Relaxed structures from a DFT study of interstitial Cu at the Frank partial of interstitial type in Si (Fd-3m)

They can include metastable forms and reference structures, such as a clean host or a free molecule. Learned potentials proposed many of the starting structures, and made any amorphous part.

The defect in the dipole's cell (CuSi624, charge -1), relaxed in r2SCAN:
625
Lattice="20.0514 -20.3168 -0.0005 20.2121 20.3168 -0.0013 0 0 15.3992" pbc="T T T"
Si 25.35 -12.396 0.022
Si 18.631 -9.753 0.021
Si 14.097 -9.145 0.006
Si 20.883 -9.01 0.041
Si 14.129 -6.754 0.046
Si 25.565 6.771 0.044
Si 18.811 9.022 0.041
Si 25.6 9.164 0.005
Si 21.062 9.767 0.02
Si 14.346 12.402 0.021
Si 25.363 -10.053 0.06
Si 27.651 -9.53 0.104
Si 27.642 -7.147 0.12
Si 20.91 -6.659 0.081
Si 29.927 -6.644 0.121
Si 23.19 -5.975 0.102
Si 16.361 -5.887 0.07
Si 23.226 -3.599 0.144
Si 16.38 -3.508 0.121
Si 11.807 -2.8 0.123
Si 18.655 -2.733 0.131
Si 21.034 2.748 0.131
Si 27.875 2.838 0.128
Si 23.308 3.524 0.121
Si 16.454 3.61 0.143
Si 23.333 5.903 0.069
Si 16.501 5.985 0.102
Si 9.776 6.562 0.134
Si 18.78 6.671 0.081
Si 12.042 7.141 0.121
Si 12.044 9.521 0.103
Si 14.327 10.057 0.06
Si 29.891 -4.267 0.201
Si 25.506 -2.879 0.185
Si 18.708 -0.363 0.196
Si 20.98 0.377 0.195
Si 14.168 2.901 0.171
Si 9.756 4.166 0.179
Si 25.5 -0.462 0.29
Si 14.179 0.483 0.284
Si 11.922 -0.288 0.428
Si 27.747 0.337 0.446
Si 8.308 -1.34 1.475
Si 31.421 1.388 1.532
Si 6.02 -1.138 1.6
Si 33.702 1.165 1.615
Si 35.869 -1.944 1.748
Si 33.766 -1.097 1.72
Si 5.957 1.123 1.657
Si 3.847 1.954 1.741
Si 37.812 1.988 1.733
Si 22.096 18.346 1.732
Si 19.746 -19.144 1.75
Si 17.547 -15.986 1.838
Si 6.408 -4.776 1.842
Si 8.523 -3.636 1.844
Si 33.29 4.803 1.844
Si 22.146 16.003 1.836
Si 19.949 19.16 1.751
Si 24.113 -16.062 1.871
Si 19.745 -15.2 1.856
Si 26.437 -13.253 1.947
Si 13.055 -13.187 1.871
Si 19.739 -12.867 1.9
Si 15.24 -12.216 1.891
Si 21.976 -12.144 1.922
Si 15.252 -9.857 1.928
Si 10.799 -9.56 1.894
Si 17.484 -9.011 1.949
Si 10.871 -7.189 1.889
Si 33.332 -4.722 1.914
Si 35.632 -4.242 1.869
Si 31.17 3.682 1.853
Si 6.358 4.739 1.9
Si 28.823 7.21 1.889
Si 22.212 9.026 1.948
Si 28.899 9.581 1.892
Si 24.443 9.876 1.927
Si 17.719 12.155 1.92
Si 24.456 12.235 1.888
Si 19.956 12.881 1.898
Si 26.641 13.213 1.868
Si 13.259 13.265 1.943
Si 19.949 15.213 1.854
Si 28.738 -10.442 2.034
Si 21.998 -9.809 1.963
Si 24.276 -9.185 1.988
Si 24.298 -6.822 2.023
Si 17.508 -6.649 1.991
Si 12.976 -6.009 1.974
Si 19.77 -5.881 2.01
Si 12.976 -3.58 2.038
Si 26.706 3.606 2.044
Si 19.922 5.894 2.009
Si 26.717 6.033 1.975
Si 13.111 6.21 2.05
Si 22.185 6.663 1.991
Si 15.391 6.83 2.024
Si 8.691 7.495 2.044
Si 15.418 9.193 1.987
Si 17.695 9.819 1.962
Si 10.958 10.431 2.034
Si 31.013 -7.51 2.053
Si 26.581 -6.206 2.051
Si 26.604 -3.798 2.089
Si 19.803 -3.518 2.053
Si 28.881 -3.151 2.144
Si 22.087 -2.79 2.073
Si 15.229 -2.722 2.053
Si 22.113 -0.415 2.129
Si 17.571 0.429 2.128
Si 24.457 2.74 2.055
Si 17.598 2.804 2.071
Si 10.793 3.159 2.139
Si 19.884 3.531 2.052
Si 13.071 3.804 2.086
Si 15.309 -0.33 2.181
Si 24.373 0.348 2.188
Si 28.805 -0.699 2.423
Si 10.882 0.722 2.428
Si 8.832 -0.068 3.337
Si 30.852 0.083 3.35
Si 5.045 -1.933 3.547
Si 32.52 -1.584 3.599
Si 2.89 -1.162 3.648
Si 7.158 1.595 3.577
Si 34.667 1.96 3.562
Si 20.76 -18.342 3.681
Si 36.86 -1.136 3.673
Si 2.846 1.152 3.664
Si 36.816 1.179 3.653
Si 18.943 18.355 3.684
Si 20.823 -15.998 3.776
Si 23.041 -15.263 3.799
Si 16.452 -15.215 3.77
Si 16.409 -12.893 3.812
Si 23.069 -12.949 3.843
Si 18.626 -12.093 3.829
Si 11.945 -10.218 3.82
Si 9.721 -6.537 3.804
Si 5.202 -4.223 3.757
Si 9.747 -4.151 3.792
Si 32.245 -3.87 3.831
Si 7.443 3.881 3.821
Si 29.937 4.178 3.799
Si 34.493 4.249 3.761
Si 29.973 6.563 3.806
Si 32.095 7.737 3.8
Si 27.752 10.239 3.818
Si 21.07 12.108 3.827
Si 27.812 12.602 3.798
Si 23.287 12.911 3.809
Si 16.626 12.959 3.842
Si 23.244 15.235 3.767
Si 16.652 15.273 3.799
Si 18.871 16.012 3.775
Si 25.35 -12.394 3.872
Si 25.366 -10.051 3.91
Si 18.632 -9.752 3.871
Si 14.097 -9.145 3.856
Si 20.884 -9.01 3.891
Si 14.129 -6.754 3.896
Si 20.911 -6.659 3.931
Si 16.36 -5.887 3.92
Si 23.333 5.903 3.92
Si 18.78 6.671 3.931
Si 25.564 6.774 3.896
Si 18.811 9.022 3.891
Si 25.599 9.165 3.856
Si 21.062 9.767 3.87
Si 14.327 10.059 3.909
Si 14.345 12.404 3.871
Si 27.652 -9.523 3.954
Si 27.649 -7.141 3.971
Si 29.913 -6.559 3.978
Si 23.191 -5.974 3.952
Si 29.933 -4.161 4.027
Si 23.231 -3.6 3.993
Si 16.38 -3.509 3.971
Si 25.515 -2.889 4.026
Si 11.807 -2.8 3.972
Si 18.654 -2.733 3.982
Si 18.707 -0.363 4.046
Si 20.978 0.377 4.047
Si 21.033 2.748 3.982
Si 27.883 2.819 3.971
Si 14.168 2.901 4.02
Si 23.307 3.524 3.973
Si 16.454 3.61 3.992
Si 9.756 4.166 4.029
Si 16.501 5.985 3.952
Si 9.776 6.562 3.984
Si 12.042 7.141 3.972
Si 12.043 9.521 3.956
Si 25.506 -0.471 4.136
Si 14.179 0.483 4.134
Si 11.922 -0.288 4.277
Si 27.761 0.304 4.28
Si 8.308 -1.34 5.325
Si 31.384 1.362 5.331
Si 6.021 -1.138 5.449
Si 33.739 -1.106 5.514
Si 5.957 1.123 5.507
Si 33.671 1.156 5.45
Si 19.752 -19.145 5.604
Si 35.847 -1.942 5.59
Si 3.847 1.954 5.59
Si 37.819 1.988 5.588
Si 22.099 18.345 5.584
Si 19.953 19.16 5.604
Si 24.113 -16.062 5.721
Si 17.549 -15.986 5.689
Si 19.746 -15.199 5.706
Si 13.053 -13.192 5.721
Si 19.739 -12.867 5.75
Si 15.238 -12.218 5.741
Si 10.799 -9.559 5.744
Si 10.871 -7.188 5.739
Si 6.408 -4.776 5.692
Si 35.632 -4.243 5.72
Si 8.522 -3.636 5.694
Si 31.167 3.659 5.696
Si 6.358 4.739 5.75
Si 33.283 4.797 5.693
Si 28.822 7.212 5.74
Si 28.898 9.583 5.744
Si 24.456 12.236 5.739
Si 19.956 12.881 5.748
Si 26.641 13.213 5.718
Si 19.949 15.213 5.705
Si 22.146 16.002 5.686
Si 26.437 -13.252 5.796
Si 21.977 -12.144 5.771
Si 15.252 -9.859 5.778
Si 21.999 -9.808 5.813
Si 24.276 -9.184 5.837
Si 17.483 -9.011 5.799
Si 17.508 -6.649 5.84
Si 12.976 -6.009 5.824
Si 33.337 -4.731 5.754
Si 26.719 6.027 5.823
Si 22.185 6.664 5.841
Si 22.211 9.026 5.798
Si 15.418 9.194 5.836
Si 17.695 9.819 5.812
Si 24.443 9.877 5.777
Si 17.719 12.155 5.77
Si 13.256 13.26 5.795
Si 28.738 -10.441 5.882
Si 31.003 -7.494 5.886
Si 24.299 -6.822 5.873
Si 26.58 -6.204 5.898
Si 19.77 -5.881 5.859
Si 26.616 -3.798 5.936
Si 12.976 -3.58 5.888
Si 19.804 -3.518 5.902
Si 22.089 -2.791 5.921
Si 15.229 -2.723 5.903
Si 24.461 2.737 5.903
Si 17.597 2.804 5.921
Si 19.883 3.531 5.903
Si 26.713 3.596 5.887
Si 13.072 3.803 5.936
Si 19.922 5.894 5.86
Si 13.111 6.208 5.899
Si 15.391 6.83 5.873
Si 8.691 7.497 5.893
Si 10.954 10.443 5.88
Si 28.893 -3.147 5.984
Si 22.116 -0.416 5.978
Si 15.308 -0.33 6.032
Si 24.378 0.344 6.033
Si 17.571 0.429 5.979
Si 10.792 3.158 5.989
Si 28.809 -0.709 6.274
Si 10.882 0.722 6.278
Si 8.832 -0.068 7.187
Si 30.858 0.083 7.187
Si 5.048 -1.934 7.397
Si 32.532 -1.582 7.427
Si 7.157 1.595 7.426
Si 34.648 1.95 7.396
Si 20.765 -18.341 7.532
Si 2.894 -1.162 7.499
Si 36.848 -1.138 7.514
Si 2.85 1.152 7.516
Si 36.803 1.177 7.497
Si 18.934 18.355 7.53
Si 20.824 -15.998 7.626
Si 23.042 -15.262 7.648
Si 16.449 -15.218 7.619
Si 5.202 -4.224 7.608
Si 9.747 -4.151 7.642
Si 29.94 4.173 7.643
Si 34.489 4.241 7.607
Si 32.094 7.737 7.648
Si 27.811 12.603 7.648
Si 23.244 15.235 7.617
Si 16.654 15.273 7.647
Si 18.871 16.012 7.625
Si 16.407 -12.895 7.661
Si 23.069 -12.948 7.693
Si 25.35 -12.394 7.722
Si 18.625 -12.095 7.678
Si 11.944 -10.218 7.67
Si 18.632 -9.753 7.72
Si 14.097 -9.145 7.706
Si 20.883 -9.01 7.741
Si 14.129 -6.754 7.745
Si 9.721 -6.537 7.655
Si 32.248 -3.868 7.67
Si 7.443 3.881 7.671
Si 29.974 6.559 7.654
Si 25.565 6.771 7.744
Si 18.811 9.022 7.741
Si 25.599 9.164 7.705
Si 21.062 9.767 7.72
Si 27.752 10.24 7.669
Si 21.07 12.108 7.677
Si 14.345 12.4 7.719
Si 23.287 12.911 7.66
Si 16.625 12.959 7.691
Si 25.366 -10.051 7.759
Si 27.652 -9.523 7.803
Si 27.65 -7.141 7.817
Si 20.91 -6.66 7.781
Si 29.915 -6.561 7.824
Si 23.19 -5.975 7.8
Si 16.361 -5.887 7.769
Si 23.233 -3.6 7.841
Si 16.38 -3.508 7.821
Si 11.806 -2.8 7.823
Si 18.654 -2.733 7.831
Si 21.034 2.747 7.831
Si 27.885 2.817 7.821
Si 23.309 3.523 7.82
Si 16.453 3.61 7.843
Si 23.333 5.902 7.769
Si 16.5 5.986 7.802
Si 9.775 6.562 7.833
Si 18.78 6.671 7.781
Si 12.041 7.142 7.819
Si 12.042 9.522 7.799
Si 14.327 10.057 7.759
Si 29.935 -4.164 7.865
Si 25.517 -2.892 7.869
Si 18.709 -0.363 7.896
Si 20.98 0.377 7.895
Si 14.168 2.901 7.87
Si 9.756 4.166 7.879
Si 25.507 -0.473 7.983
Si 14.179 0.483 7.984
Si 11.922 -0.288 8.128
Si 27.762 0.303 8.119
Si 8.308 -1.34 9.175
Si 31.386 1.362 9.169
Si 6.021 -1.138 9.301
Si 33.672 1.154 9.298
Si 35.848 -1.943 9.438
Si 33.739 -1.109 9.351
Si 5.958 1.123 9.357
Si 3.848 1.954 9.441
Si 37.813 1.987 9.431
Si 22.098 18.345 9.432
Si 19.952 19.159 9.447
Si 19.747 -19.145 9.45
Si 17.547 -15.987 9.537
Si 6.408 -4.776 9.542
Si 8.522 -3.636 9.544
Si 31.168 3.658 9.543
Si 33.283 4.797 9.539
Si 22.146 16.002 9.536
Si 24.113 -16.062 9.571
Si 19.744 -15.2 9.555
Si 26.437 -13.253 9.646
Si 13.052 -13.192 9.569
Si 19.738 -12.868 9.599
Si 15.238 -12.218 9.59
Si 21.976 -12.145 9.621
Si 15.252 -9.859 9.628
Si 10.799 -9.56 9.594
Si 17.483 -9.011 9.649
Si 10.871 -7.189 9.589
Si 33.337 -4.734 9.593
Si 35.632 -4.244 9.568
Si 6.358 4.739 9.6
Si 28.823 7.21 9.588
Si 22.212 9.026 9.648
Si 28.899 9.581 9.593
Si 24.443 9.876 9.627
Si 17.719 12.155 9.619
Si 24.456 12.235 9.588
Si 19.956 12.881 9.598
Si 26.641 13.213 9.569
Si 13.257 13.257 9.642
Si 19.949 15.213 9.554
Si 28.737 -10.442 9.73
Si 21.997 -9.809 9.662
Si 24.275 -9.186 9.686
Si 31.007 -7.506 9.725
Si 24.297 -6.824 9.721
Si 17.507 -6.649 9.69
Si 26.578 -6.208 9.745
Si 12.976 -6.009 9.674
Si 19.77 -5.881 9.709
Si 12.976 -3.58 9.738
Si 26.711 3.599 9.732
Si 19.922 5.894 9.709
Si 26.719 6.029 9.672
Si 13.111 6.209 9.747
Si 22.185 6.663 9.69
Si 15.391 6.83 9.723
Si 8.69 7.496 9.743
Si 15.418 9.193 9.686
Si 17.695 9.819 9.662
Si 10.956 10.435 9.726
Si 26.613 -3.802 9.781
Si 19.803 -3.518 9.751
Si 28.891 -3.159 9.82
Si 22.089 -2.791 9.768
Si 15.229 -2.722 9.753
Si 22.117 -0.416 9.828
Si 17.571 0.429 9.828
Si 24.461 2.737 9.753
Si 17.598 2.804 9.77
Si 10.792 3.159 9.839
Si 19.884 3.531 9.752
Si 13.071 3.804 9.785
Si 15.309 -0.33 9.881
Si 24.38 0.345 9.88
Si 28.809 -0.721 10.108
Si 10.882 0.722 10.127
Si 8.833 -0.068 11.037
Si 30.853 0.073 11.016
Si 5.045 -1.933 11.248
Si 34.657 1.96 11.235
Si 32.523 -1.591 11.259
Si 2.89 -1.162 11.348
Si 36.808 1.178 11.346
Si 7.158 1.595 11.277
Si 20.761 -18.342 11.38
Si 36.857 -1.136 11.356
Si 2.847 1.152 11.365
Si 18.941 18.355 11.377
Si 20.822 -15.999 11.476
Si 23.041 -15.263 11.498
Si 16.451 -15.216 11.468
Si 16.408 -12.893 11.511
Si 23.068 -12.95 11.543
Si 18.625 -12.094 11.528
Si 11.945 -10.218 11.52
Si 9.721 -6.537 11.505
Si 5.202 -4.223 11.458
Si 9.748 -4.151 11.492
Si 32.247 -3.877 11.513
Si 7.443 3.881 11.521
Si 29.941 4.175 11.489
Si 34.491 4.248 11.453
Si 29.975 6.561 11.504
Si 32.095 7.737 11.498
Si 27.753 10.239 11.519
Si 21.07 12.108 11.527
Si 27.812 12.602 11.498
Si 23.286 12.911 11.509
Si 16.626 12.959 11.541
Si 23.244 15.235 11.467
Si 16.652 15.273 11.496
Si 18.871 16.012 11.475
Si 25.349 -12.396 11.571
Si 25.363 -10.053 11.609
Si 18.632 -9.753 11.57
Si 14.097 -9.145 11.556
Si 20.883 -9.01 11.59
Si 14.129 -6.754 11.595
Si 20.91 -6.66 11.63
Si 23.19 -5.976 11.649
Si 16.361 -5.887 11.619
Si 23.333 5.903 11.619
Si 18.78 6.671 11.631
Si 25.565 6.772 11.593
Si 18.811 9.022 11.59
Si 25.6 9.164 11.555
Si 12.044 9.519 11.647
Si 21.062 9.767 11.569
Si 14.327 10.058 11.609
Si 14.346 12.402 11.567
Si 27.649 -9.527 11.653
Si 27.646 -7.145 11.664
Si 29.916 -6.588 11.66
Si 29.937 -4.201 11.684
Si 23.228 -3.601 11.69
Si 16.38 -3.508 11.671
Si 25.512 -2.89 11.711
Si 11.807 -2.8 11.672
Si 18.655 -2.733 11.68
Si 18.708 -0.363 11.745
Si 20.98 0.377 11.744
Si 21.034 2.748 11.681
Si 27.885 2.827 11.667
Si 14.168 2.901 11.72
Si 23.309 3.524 11.67
Si 16.454 3.61 11.692
Si 9.756 4.166 11.729
Si 16.5 5.985 11.652
Si 9.775 6.562 11.683
Si 12.042 7.14 11.669
Si 25.506 -0.472 11.835
Si 14.179 0.483 11.834
Si 27.762 0.311 11.939
Si 11.922 -0.288 11.977
Si 8.308 -1.34 13.025
Si 31.387 1.363 12.984
Si 6.021 -1.138 13.15
Si 33.766 -1.09 13.149
Si 33.675 1.169 13.135
Si 5.957 1.123 13.207
Si 19.748 -19.145 13.301
Si 35.864 -1.943 13.283
Si 3.847 1.954 13.29
Si 37.814 1.988 13.281
Si 22.096 18.346 13.283
Si 19.949 19.16 13.3
Si 24.112 -16.062 13.42
Si 17.547 -15.986 13.387
Si 19.744 -15.2 13.405
Si 13.052 -13.193 13.42
Si 19.738 -12.868 13.449
Si 15.238 -12.219 13.44
Si 10.799 -9.56 13.444
Si 10.871 -7.189 13.439
Si 6.408 -4.776 13.392
Si 33.331 -4.726 13.44
Si 35.631 -4.242 13.417
Si 8.523 -3.636 13.394
Si 31.165 3.658 13.393
Si 6.358 4.738 13.449
Si 33.284 4.794 13.389
Si 28.823 7.21 13.438
Si 28.899 9.581 13.443
Si 24.456 12.235 13.438
Si 19.955 12.881 13.448
Si 26.641 13.213 13.418
Si 19.949 15.213 13.404
Si 22.146 16.003 13.386
Si 26.436 -13.253 13.496
Si 21.976 -12.145 13.471
Si 15.252 -9.859 13.478
Si 21.997 -9.81 13.512
Si 24.275 -9.188 13.536
Si 17.483 -9.012 13.498
Si 17.507 -6.649 13.54
Si 12.976 -6.009 13.523
Si 26.719 6.029 13.521
Si 22.185 6.663 13.54
Si 22.212 9.026 13.498
Si 15.418 9.193 13.536
Si 17.695 9.819 13.512
Si 24.443 9.876 13.476
Si 17.719 12.155 13.469
Si 13.262 13.261 13.493
Si 28.737 -10.444 13.58
Si 31.015 -7.515 13.564
Si 24.294 -6.825 13.572
Si 26.577 -6.211 13.595
Si 19.77 -5.881 13.559
Si 26.566 -3.801 13.645
Si 12.976 -3.58 13.587
Si 19.803 -3.518 13.601
Si 28.855 -3.252 13.627
Si 22.089 -2.79 13.619
Si 15.229 -2.722 13.603
Si 24.46 2.739 13.602
Si 17.598 2.804 13.62
Si 19.884 3.531 13.601
Si 26.711 3.6 13.584
Si 13.071 3.804 13.635
Si 19.922 5.894 13.559
Si 13.111 6.209 13.598
Si 15.391 6.83 13.573
Si 8.69 7.495 13.593
Si 10.957 10.427 13.576
Si 22.116 -0.415 13.677
Si 15.309 -0.33 13.731
Si 24.378 0.348 13.732
Si 17.571 0.429 13.677
Si 10.793 3.159 13.689
Si 28.77 -0.631 13.98
Si 10.882 0.722 13.977
Cu 30.451 -2.092 14.898
Si 8.832 -0.068 14.887
Si 30.885 0.209 14.918
Si 5.046 -1.933 15.097
Si 32.68 -1.539 15.13
Si 7.157 1.595 15.126
Si 34.649 1.951 15.093
Si 20.762 -18.342 15.23
Si 2.891 -1.162 15.198
Si 36.848 -1.133 15.213
Si 2.848 1.152 15.214
Si 36.805 1.181 15.194
Si 18.934 18.356 15.23
Si 20.823 -15.998 15.326
Si 23.041 -15.263 15.348
Si 16.448 -15.219 15.318
Si 5.202 -4.223 15.307
Si 9.748 -4.151 15.341
Si 29.941 4.171 15.345
Si 34.488 4.242 15.306
Si 32.095 7.737 15.348
Si 27.812 12.602 15.347
Si 23.244 15.235 15.317
Si 16.651 15.274 15.346
Si 18.869 16.012 15.324
Si 16.407 -12.895 15.361
Si 23.068 -12.949 15.393
Si 18.625 -12.095 15.378
Si 11.945 -10.218 15.369
Si 9.721 -6.537 15.354
Si 32.257 -3.869 15.371
Si 7.443 3.881 15.371
Si 29.976 6.558 15.353
Si 27.752 10.239 15.368
Si 21.07 12.108 15.377
Si 23.286 12.911 15.359
Si 16.626 12.959 15.391
